Relaxed structures from a DFT study of CH2CHCHC adsorbed on Al-terminated θ-CuAl2(001)

They can include metastable forms and reference structures, such as a clean host or a free molecule. Learned potentials proposed many of the starting structures, and made any amorphous part.

A slab (Al64C4Cu24H4), relaxed in rev-vdW-DF2 with the first 48 atoms held:
96
Lattice="12.0884 0 0 0 12.0884 0 0 0 25" pbc="T T F"
Al 3.979 0.957 6
Al 10.023 0.957 6
Al 0.957 2.065 6
Al 7.001 2.065 6
Al 5.088 3.979 6
Al 11.132 3.979 6
Al 2.065 5.088 6
Al 8.11 5.088 6
Al 3.979 7.001 6
Al 10.023 7.001 6
Al 0.957 8.11 6
Al 7.001 8.11 6
Al 5.088 10.023 6
Al 11.132 10.023 6
Al 2.065 11.132 6
Al 8.11 11.132 6
Cu 0 0 7.218
Cu 6.044 0 7.218
Cu 3.022 3.022 7.218
Cu 9.066 3.022 7.218
Cu 0 6.044 7.218
Cu 6.044 6.044 7.218
Cu 3.022 9.066 7.218
Cu 9.066 9.066 7.218
Al 2.065 0.957 8.435
Al 8.11 0.957 8.435
Al 5.088 2.065 8.435
Al 11.132 2.065 8.435
Al 0.957 3.979 8.435
Al 7.001 3.979 8.435
Al 3.979 5.088 8.435
Al 10.023 5.088 8.435
Al 2.065 7.001 8.435
Al 8.11 7.001 8.435
Al 5.088 8.11 8.435
Al 11.132 8.11 8.435
Al 0.957 10.023 8.435
Al 7.001 10.023 8.435
Al 3.979 11.132 8.435
Al 10.023 11.132 8.435
Cu 0 0 9.653
Cu 6.044 0 9.653
Cu 3.022 3.022 9.653
Cu 9.066 3.022 9.653
Cu 0 6.044 9.653
Cu 6.044 6.044 9.653
Cu 3.022 9.066 9.653
Cu 9.066 9.066 9.653
Al 3.977 0.951 10.838
Al 10.017 0.962 10.825
Al 0.953 2.06 10.815
Al 7.001 2.092 10.806
Al 5.116 3.98 10.811
Al 11.141 3.965 10.793
Al 2.096 5.097 10.806
Al 3.986 6.994 10.829
Al 10.009 7.006 10.849
Al 0.937 8.102 10.791
Al 7.005 8.1 10.811
Al 5.093 10.011 10.815
Al 11.132 9.996 10.784
Al 8.127 11.162 10.8
Al 8.107 5.093 10.9
Al 2.06 11.117 10.867
Cu 6.043 0.016 12.119
Cu 3.035 3.014 12.123
Cu 0.018 6.033 12.091
Cu 9.055 9.082 12.077
Cu 0 12.022 12.146
Cu 9.065 3.063 12.152
Cu 6.086 6.039 12.154
Cu 2.975 9.056 12.155
Al 5.242 2.218 13.042
Al 2.092 0.919 13.113
Al 8.121 0.964 13.12
Al 11.173 2.055 13.114
Al 0.927 3.938 13.09
Al 3.987 5.09 13.12
Al 10.078 5.065 13.143
Al 2.097 6.934 13.105
Al 5.113 8.154 13.108
Al 0.659 9.71 13.063
Al 6.982 10.025 13.095
Al 3.953 11.158 13.114
Al 9.964 11.157 13.097
Al 7.993 7.171 13.296
Al 7.115 4.067 13.466
Al 10.811 7.862 13.461
C 9.542 6.612 14.375
C 7.487 4.611 15.438
C 9.8 5.59 15.383
H 7.022 5.614 15.451
C 8.888 4.643 15.822
H 10.799 5.552 15.841
H 6.891 3.917 16.047
H 9.263 3.856 16.485

A slab (Al64C4Cu24H4), relaxed in rev-vdW-DF2 with the first 48 atoms held:
96
Lattice="12.0884 0 0 0 12.0884 0 0 0 25" pbc="T T F"
Al 3.979 0.957 6
Al 10.023 0.957 6
Al 0.957 2.065 6
Al 7.001 2.065 6
Al 5.088 3.979 6
Al 11.132 3.979 6
Al 2.065 5.088 6
Al 8.11 5.088 6
Al 3.979 7.001 6
Al 10.023 7.001 6
Al 0.957 8.11 6
Al 7.001 8.11 6
Al 5.088 10.023 6
Al 11.132 10.023 6
Al 2.065 11.132 6
Al 8.11 11.132 6
Cu 0 0 7.218
Cu 6.044 0 7.218
Cu 3.022 3.022 7.218
Cu 9.066 3.022 7.218
Cu 0 6.044 7.218
Cu 6.044 6.044 7.218
Cu 3.022 9.066 7.218
Cu 9.066 9.066 7.218
Al 2.065 0.957 8.435
Al 8.11 0.957 8.435
Al 5.088 2.065 8.435
Al 11.132 2.065 8.435
Al 0.957 3.979 8.435
Al 7.001 3.979 8.435
Al 3.979 5.088 8.435
Al 10.023 5.088 8.435
Al 2.065 7.001 8.435
Al 8.11 7.001 8.435
Al 5.088 8.11 8.435
Al 11.132 8.11 8.435
Al 0.957 10.023 8.435
Al 7.001 10.023 8.435
Al 3.979 11.132 8.435
Al 10.023 11.132 8.435
Cu 0 0 9.653
Cu 6.044 0 9.653
Cu 3.022 3.022 9.653
Cu 9.066 3.022 9.653
Cu 0 6.044 9.653
Cu 6.044 6.044 9.653
Cu 3.022 9.066 9.653
Cu 9.066 9.066 9.653
Al 10.001 0.945 10.799
Al 0.919 2.117 10.772
Al 7.021 2.08 10.793
Al 5.124 3.971 10.769
Al 2.066 5.091 10.806
Al 3.952 6.981 10.789
Al 9.994 6.964 10.839
Al 0.952 8.101 10.831
Al 7.001 8.119 10.798
Al 5.103 10.025 10.829
Al 11.141 10.001 10.82
Al 8.11 11.137 10.822
Al 2.09 11.152 10.806
Al 3.999 0.966 10.871
Al 11.071 4.055 10.928
Al 8.095 5.077 10.862
Cu 3.113 3.013 12.127
Cu 9.088 3.043 12.14
Cu 6.03 6.048 12.058
Cu 9.077 9.041 12.143
Cu 3.033 9.054 12.125
Cu 12.084 12.08 12.101
Cu 6.039 0.048 12.164
Cu 12.042 6.024 12.178
Al 2.053 0.968 13.099
Al 8.141 0.963 13.127
Al 11.208 2.078 13.06
Al 5.427 2.388 13.068
Al 1.019 3.912 13.087
Al 4.01 5.098 13.12
Al 2.114 6.93 13.096
Al 5.116 8.117 13.09
Al 11.203 8.16 13.103
Al 0.957 10.018 13.109
Al 6.961 10 13.109
Al 3.907 11.186 13.099
Al 9.983 11.175 13.093
Al 8.009 7.09 13.188
Al 7.3 4.333 13.501
Al 10.244 4.869 13.701
C 8.479 5.654 14.432
C 10.868 4.53 15.609
H 10.73 3.453 15.832
H 11.927 4.745 15.836
C 8.794 5.858 15.854
C 9.927 5.366 16.416
H 8.102 6.443 16.476
H 10.146 5.58 17.469

A slab (Al64C4Cu24H4), relaxed in rev-vdW-DF2 with the first 48 atoms held:
96
Lattice="12.0884 0 0 0 12.0884 0 0 0 25" pbc="T T F"
Al 3.979 0.957 6
Al 10.023 0.957 6
Al 0.957 2.065 6
Al 7.001 2.065 6
Al 5.088 3.979 6
Al 11.132 3.979 6
Al 2.065 5.088 6
Al 8.11 5.088 6
Al 3.979 7.001 6
Al 10.023 7.001 6
Al 0.957 8.11 6
Al 7.001 8.11 6
Al 5.088 10.023 6
Al 11.132 10.023 6
Al 2.065 11.132 6
Al 8.11 11.132 6
Cu 0 0 7.218
Cu 6.044 0 7.218
Cu 3.022 3.022 7.218
Cu 9.066 3.022 7.218
Cu 0 6.044 7.218
Cu 6.044 6.044 7.218
Cu 3.022 9.066 7.218
Cu 9.066 9.066 7.218
Al 2.065 0.957 8.435
Al 8.11 0.957 8.435
Al 5.088 2.065 8.435
Al 11.132 2.065 8.435
Al 0.957 3.979 8.435
Al 7.001 3.979 8.435
Al 3.979 5.088 8.435
Al 10.023 5.088 8.435
Al 2.065 7.001 8.435
Al 8.11 7.001 8.435
Al 5.088 8.11 8.435
Al 11.132 8.11 8.435
Al 0.957 10.023 8.435
Al 7.001 10.023 8.435
Al 3.979 11.132 8.435
Al 10.023 11.132 8.435
Cu 0 0 9.653
Cu 6.044 0 9.653
Cu 3.022 3.022 9.653
Cu 9.066 3.022 9.653
Cu 0 6.044 9.653
Cu 6.044 6.044 9.653
Cu 3.022 9.066 9.653
Cu 9.066 9.066 9.653
Al 11.169 3.954 10.747
Al 3.948 0.94 10.8
Al 0.97 2.071 10.786
Al 6.98 2.095 10.818
Al 5.066 4.012 10.849
Al 2.065 5.067 10.84
Al 8.121 5.104 10.815
Al 3.947 6.973 10.839
Al 0.918 8.137 10.756
Al 7.017 8.098 10.85
Al 5.111 10.005 10.803
Al 11.127 10.026 10.781
Al 8.137 11.134 10.809
Al 10.041 0.955 10.868
Al 10.037 7.009 10.858
Al 2.044 11.121 10.858
Cu 12.077 6.048 12.043
Cu 6.048 0.007 12.112
Cu 3.013 3.048 12.104
Cu 9.101 2.986 12.132
Cu 3.012 9.071 12.126
Cu 0.001 0.042 12.166
Cu 5.992 6.051 12.192
Cu 9.151 9.003 12.192
Al 0.709 9.853 13.023
Al 8.151 0.891 13.092
Al 2.106 0.969 13.123
Al 5.089 2.088 13.1
Al 11.432 2.368 13.054
Al 6.985 3.933 13.113
Al 10.046 5.037 13.059
Al 8.178 6.893 13.106
Al 1.979 7.091 13.084
Al 5.16 8.228 13.084
Al 7.056 10.039 13.127
Al 10.018 11.125 13.132
Al 3.946 11.182 13.093
Al 4.028 4.991 13.345
Al 1.224 4.296 13.453
Al 11.125 7.779 13.594
C 2.445 5.587 14.382
C 2.219 6.708 15.298
H 11.543 5.896 15.357
C 11.716 6.98 15.458
H 3.117 7.21 15.688
C 1.033 7.325 15.699
H 11.061 7.387 16.243
H 1.19 8.243 16.278
